Relaxed surfaces of Ba8GaFe7Si4O28 (P1)

Miller indices refer to the conventional cell with roughly a = 8.5 Å, b = 11.0 Å, c = 8.5 Å, alpha = 90.0°, beta = 110.7°, gamma = 90.0°. A slab's termination, or an adsorbate's site, needn't be the most stable one. Unless it was free, the lattice is the bulk crystal's, which may come from another functional.

A (010) slab (8 Ba, 7 Fe, 1 Ga, 28 O and 4 Si atoms, net moment 5 μB), relaxed in r2SCAN+U with the first 18 atoms held:
48
Lattice="8.5562 0 0 -3.2108 7.9628 0 0 0 25.8875" pbc="T T F"
O -2.312 6.213 11.219
O 3.642 6.219 11.158
O 8.193 0.505 11.328
O 0.618 5.933 11.289
O 4.865 1.061 11.44
O -1.082 3.527 11.372
O 2.297 2.916 11.747
Ba 2.409 0.283 12.515
Ba 4.768 3.885 12.489
Ba 0.734 4.199 13.405
Ba 3.084 7.792 13.371
O 3.203 5.164 14.145
O 0.632 7.011 14.436
O 6.577 4.574 14.521
O 4.886 2.142 14.599
O -2.678 7.541 14.601
O 1.856 1.841 14.736
O 7.812 1.84 14.671
Ba -1.179 7.843 8.28
Ba 5.054 4.367 8.354
O -1.168 5.316 8.692
O 5.02 6.995 8.991
O 2.519 4.652 9.092
O 1.511 7.658 9.116
O 3.615 2.001 9.181
O 0.747 2.055 9.199
O 6.17 2.015 9.276
Si 4.883 1.164 9.828
Fe 2.157 3.019 9.93
Fe 2.043 6.12 10.09
Fe -0.757 2.052 10.264
Fe -0.881 5.155 10.484
Si 4.958 7.006 10.591
Si 0.545 1.056 15.313
Fe 6.386 2.918 15.403
Ga -2.312 6.021 15.629
Fe 3.458 1.953 15.797
Fe 3.331 5.053 15.96
Si 0.593 6.906 16.047
O -0.72 6.08 16.585
O 1.841 6.043 16.704
O 4.757 6.028 16.692
O 3.985 0.408 16.764
O 2.976 3.417 16.795
O 0.477 1.091 16.912
O 6.661 2.758 17.193
Ba 0.438 3.705 17.539
Ba 6.678 0.219 17.599

A (-111) slab (16 Ba, 14 Fe, 2 Ga, 56 O and 8 Si atoms, net moment 10 μB), relaxed in r2SCAN+U with the first 39 atoms held:
96
Lattice="9.5907 0 0 4.5942 13.0193 0 0 0 26.482" pbc="T T F"
O 6.966 10.513 10.819
O 10.764 4.886 11.112
O 13.065 11.4 11.109
O 9.271 2.176 11.738
Si 6.036 3.853 11.689
O 11.57 8.688 11.734
Si 8.354 10.379 11.692
O 2.642 2.137 11.821
O 4.924 8.652 11.839
Fe 10.751 3.308 11.998
Ba 3.344 6.329 11.983
Ba 8.634 6.378 12.008
Fe 13.052 9.817 11.994
Ba 5.656 12.842 11.979
Ba 10.941 12.89 12.007
O 6.12 2.504 12.548
O 8.425 9.018 12.536
O 6.059 5.219 12.593
O 8.411 11.735 12.606
O 10.651 3.641 13.884
O 10.663 6.357 13.926
O 12.972 10.138 13.876
O 12.955 12.855 13.939
Ba 3.843 2.529 14.495
Ba 8.136 2.472 14.47
Fe 6.026 5.548 14.481
Ba 6.149 9.035 14.5
Ba 10.437 8.986 14.468
Fe 8.332 12.063 14.487
O 2.273 0.206 14.641
O 4.566 6.715 14.648
O 5.217 0.174 14.746
O 7.525 6.684 14.748
Si 10.716 5.007 14.788
Si 13.027 11.496 14.787
O 6.02 3.969 15.367
O 8.318 10.479 15.371
O 2.51 4.863 15.665
O 4.823 11.365 15.663
O 8.237 6.245 7.92
O 10.507 12.759 7.956
O 5.91 2.558 8.182
O 8.155 9.058 8.231
Ba 5.929 5.037 8.471
Ba 8.215 11.548 8.488
Ba 10.686 5.23 8.611
Ba 12.963 11.75 8.617
Fe 1.269 1.729 8.682
O 9.4 2.815 8.73
Fe 3.543 8.237 8.678
O 11.683 9.335 8.727
Si 5.925 1.101 8.814
Si 8.223 7.58 8.816
O 2.659 2.894 8.885
O 4.939 9.371 8.859
O 3.52 6.487 9.003
O 5.823 13.001 9.017
O 7.303 0.953 9.787
O 9.605 7.452 9.784
O 4.679 0.94 9.941
O 6.981 7.364 9.938
Fe 8.283 2.515 10.173
Fe 10.573 9.021 10.174
Ga 3.709 2.453 10.332
Fe 6.01 8.94 10.318
O 7.293 4.068 10.648
O 9.606 10.59 10.643
O 4.654 3.983 10.809
O 9.464 4.829 15.846
O 11.773 11.291 15.834
Fe 3.482 6.425 16.169
Fe 5.778 12.938 16.163
Ga 8.501 6.344 16.285
Fe 10.807 12.858 16.306
O 9.808 1.499 16.539
O 12.091 7.996 16.535
O 7.186 1.404 16.701
O 9.467 7.855 16.689
O 3.676 2.381 17.481
O 5.982 8.876 17.456
O 4.559 6.01 17.629
O 6.854 12.516 17.62
Si 8.572 1.274 17.664
O 7.415 5.998 17.717
Si 10.854 7.768 17.659
Fe 3.655 0.632 17.805
Fe 5.969 7.129 17.793
O 9.698 12.55 17.755
Ba 6.122 3.627 17.872
Ba 8.405 10.135 17.864
Ba 10.863 3.826 18.003
Ba 13.149 10.32 17.984
O 13.238 12.812 18.241
O 10.962 6.309 18.28
O 10.817 9.124 18.526
O 8.558 2.604 18.567
